Relaxed structures: monolayer ZrS3 on Mg(10-10)

The learned potential PET-MAD placed the sheet on the contact. DFT then relaxed the sheet and the contact's outer planes.

The sheet on a slab of the contact (Mg64S42Zr14), relaxed in r2SCAN+rVV10:
120
Lattice="0 5.1548 0 -25.4425 0 0 0 0 30.8046" pbc="T T F"
Mg -22.262 2.577 6.917
Mg -19.082 2.577 6.917
Mg -15.902 2.577 6.917
Mg -12.721 2.577 6.917
Mg -9.541 2.577 6.917
Mg -6.361 2.577 6.917
Mg -3.18 2.577 6.917
Mg 0 2.577 6.917
Mg -23.852 0 7.696
Mg -20.672 0 7.696
Mg -17.492 0 7.696
Mg -14.311 0 7.696
Mg -11.131 0 7.696
Mg -7.951 0 7.696
Mg -4.771 0 7.696
Mg -1.59 0 7.696
Mg -23.852 2.577 9.644
Mg -20.672 2.577 9.644
Mg -17.492 2.577 9.644
Mg -14.311 2.577 9.644
Mg -11.131 2.577 9.644
Mg -7.951 2.577 9.644
Mg -4.771 2.577 9.644
Mg -1.59 2.577 9.644
Mg -22.262 0 10.483
Mg -19.082 0 10.483
Mg -15.902 0 10.483
Mg -12.721 0 10.483
Mg -9.541 0 10.483
Mg -6.361 0 10.483
Mg -3.18 0 10.483
Mg 0 0 10.483
Mg -22.262 2.577 12.365
Mg -19.082 2.577 12.365
Mg -15.902 2.577 12.365
Mg -12.721 2.577 12.365
Mg -9.541 2.577 12.365
Mg -6.361 2.577 12.365
Mg -3.18 2.577 12.365
Mg 0 2.577 12.365
Mg -23.852 0 13.267
Mg -20.672 0 13.267
Mg -17.492 0 13.267
Mg -14.311 0 13.267
Mg -11.131 0 13.267
Mg -7.951 0 13.267
Mg -4.771 0 13.267
Mg -1.59 0 13.267
Mg -23.944 2.578 15.046
Mg -7.861 2.578 15.042
Mg -4.738 2.578 14.994
Mg -1.627 2.578 14.996
Mg -20.77 2.577 15.117
Mg -17.536 2.577 15.143
Mg -14.264 2.577 15.142
Mg -11.032 2.578 15.114
Mg -22.345 0 15.929
Mg -9.46 0 15.927
Mg -6.324 0 15.906
Mg -3.182 0 15.903
Mg -0.04 0 15.907
Mg -19.2 -0.001 16.086
Mg -12.605 0 16.072
Mg -15.897 0 16.163
S -17.679 1.324 17.805
S -14.101 1.323 17.807
S -17.679 3.833 17.805
S -14.1 3.833 17.808
S -21.294 1.324 17.884
S -10.485 1.323 17.89
S -21.296 3.832 17.885
S -10.48 3.83 17.892
S -24.957 1.329 18.004
S -6.819 1.329 18.009
S -24.957 3.828 18.004
S -6.819 3.828 18.009
S -3.167 1.33 18.051
S -3.167 3.827 18.051
Zr -23.126 2.579 19.441
Zr -19.493 2.579 19.411
Zr -15.89 2.579 19.407
Zr -12.284 2.578 19.413
Zr -8.649 2.579 19.445
Zr -4.995 2.579 19.492
Zr -1.338 2.579 19.491
S -19.493 0.001 20.338
S -15.889 0.001 20.321
S -12.284 0.001 20.341
S -23.125 0.001 20.391
S -8.652 0.001 20.395
S -1.338 0.001 20.449
S -4.995 0.001 20.451
S -24.926 2.579 21.336
S -21.289 2.578 21.288
S -17.687 2.578 21.271
S -14.092 2.578 21.271
S -10.488 2.578 21.291
S -6.848 2.579 21.34
S -3.166 2.579 21.369
Zr -21.307 0.001 22.227
Zr -17.692 0.001 22.205
Zr -14.087 0.001 22.206
Zr -10.471 0.001 22.229
Zr -24.947 0.001 22.271
Zr -6.829 0.001 22.275
Zr -3.166 0.001 22.301
S -23.105 1.037 23.814
S -19.487 1.038 23.785
S -15.89 1.038 23.777
S -12.291 1.038 23.787
S -8.672 1.037 23.817
S -1.322 1.037 23.848
S -23.105 4.119 23.814
S -19.488 4.119 23.785
S -15.89 4.118 23.777
S -12.291 4.118 23.787
S -8.672 4.119 23.817
S -5.01 4.12 23.85
S -1.322 4.12 23.848
S -5.01 1.037 23.85

The sheet on a slab of the contact (Mg80S42Zr14), relaxed in r2SCAN+rVV10:
136
Lattice="0 5.1548 0 -25.4425 0 0 0 0 33.5692" pbc="T T F"
Mg -23.852 2.577 6.907
Mg -20.672 2.577 6.907
Mg -17.492 2.577 6.907
Mg -14.311 2.577 6.907
Mg -11.131 2.577 6.907
Mg -7.951 2.577 6.907
Mg -4.771 2.577 6.907
Mg -1.59 2.577 6.907
Mg -22.262 0 7.679
Mg -19.082 0 7.679
Mg -15.902 0 7.679
Mg -12.721 0 7.679
Mg -9.541 0 7.679
Mg -6.361 0 7.679
Mg -3.18 0 7.679
Mg 0 0 7.679
Mg -22.262 2.577 9.635
Mg -19.082 2.577 9.635
Mg -15.902 2.577 9.635
Mg -12.721 2.577 9.635
Mg -9.541 2.577 9.635
Mg -6.361 2.577 9.635
Mg -3.18 2.577 9.635
Mg 0 2.577 9.635
Mg -23.852 0 10.466
Mg -20.672 0 10.466
Mg -17.492 0 10.466
Mg -14.311 0 10.466
Mg -11.131 0 10.466
Mg -7.951 0 10.466
Mg -4.771 0 10.466
Mg -1.59 0 10.466
Mg -23.852 2.577 12.362
Mg -20.672 2.577 12.362
Mg -17.492 2.577 12.362
Mg -14.311 2.577 12.362
Mg -11.131 2.577 12.362
Mg -7.951 2.577 12.362
Mg -4.771 2.577 12.362
Mg -1.59 2.577 12.362
Mg -22.262 0 13.251
Mg -19.082 0 13.251
Mg -15.902 0 13.251
Mg -12.721 0 13.251
Mg -9.541 0 13.251
Mg -6.361 0 13.251
Mg -3.18 0 13.251
Mg 0 0 13.251
Mg -22.262 2.577 15.093
Mg -19.082 2.577 15.093
Mg -15.902 2.577 15.093
Mg -12.721 2.577 15.093
Mg -9.541 2.577 15.093
Mg -6.361 2.577 15.093
Mg -3.18 2.577 15.093
Mg 0 2.577 15.093
Mg -23.852 0 16.042
Mg -20.672 0 16.042
Mg -17.492 0 16.042
Mg -14.311 0 16.042
Mg -11.131 0 16.042
Mg -7.951 0 16.042
Mg -4.771 0 16.042
Mg -1.59 0 16.042
Mg -4.739 2.578 17.747
Mg -1.622 2.578 17.747
Mg -23.934 2.577 17.787
Mg -7.87 2.578 17.785
Mg -20.762 2.577 17.858
Mg -17.531 2.577 17.895
Mg -14.269 2.577 17.895
Mg -11.04 2.578 17.857
Mg -22.332 0.001 18.706
Mg -9.471 0.001 18.705
Mg -6.331 0.001 18.69
Mg -3.18 0.001 18.69
Mg -0.03 0.001 18.691
Mg -19.187 -0.001 18.844
Mg -12.615 0 18.841
Mg -15.899 -0.001 18.941
S -17.69 1.324 20.589
S -14.104 1.323 20.59
S -17.69 3.835 20.589
S -14.103 3.835 20.59
S -21.309 1.324 20.673
S -10.484 1.323 20.676
S -21.311 3.834 20.674
S -10.481 3.833 20.678
S -24.973 1.328 20.796
S -6.822 1.328 20.797
S -3.176 1.329 20.84
S -24.973 3.831 20.796
S -6.822 3.83 20.797
S -3.176 3.83 20.84
Zr -23.142 2.58 22.228
Zr -19.507 2.579 22.19
Zr -15.897 2.58 22.182
Zr -12.287 2.579 22.19
Zr -8.653 2.579 22.229
Zr -5.003 2.579 22.28
Zr -1.35 2.58 22.279
S -19.504 0.002 23.12
S -15.897 0.002 23.099
S -12.29 0.002 23.121
S -23.137 0.002 23.179
S -8.657 0.002 23.181
S -5.003 0.002 23.241
S -1.349 0.002 23.241
S -17.695 2.579 24.046
S -14.099 2.579 24.047
S -24.938 2.58 24.126
S -21.299 2.579 24.071
S -10.495 2.579 24.072
S -6.856 2.58 24.127
S -3.176 2.58 24.158
Zr -21.316 0.002 25.011
Zr -17.7 0.002 24.983
Zr -14.094 0.002 24.984
Zr -10.478 0.002 25.012
Zr -24.957 0.002 25.062
Zr -6.838 0.002 25.063
Zr -3.176 0.002 25.092
S -23.112 1.038 26.601
S -19.494 1.039 26.566
S -15.897 1.039 26.554
S -12.301 1.039 26.567
S -8.682 1.038 26.602
S -5.02 1.038 26.64
S -1.331 1.038 26.639
S -23.112 4.121 26.601
S -19.494 4.12 26.566
S -15.898 4.119 26.554
S -12.301 4.12 26.567
S -8.682 4.12 26.602
S -5.02 4.12 26.64
S -1.331 4.121 26.639
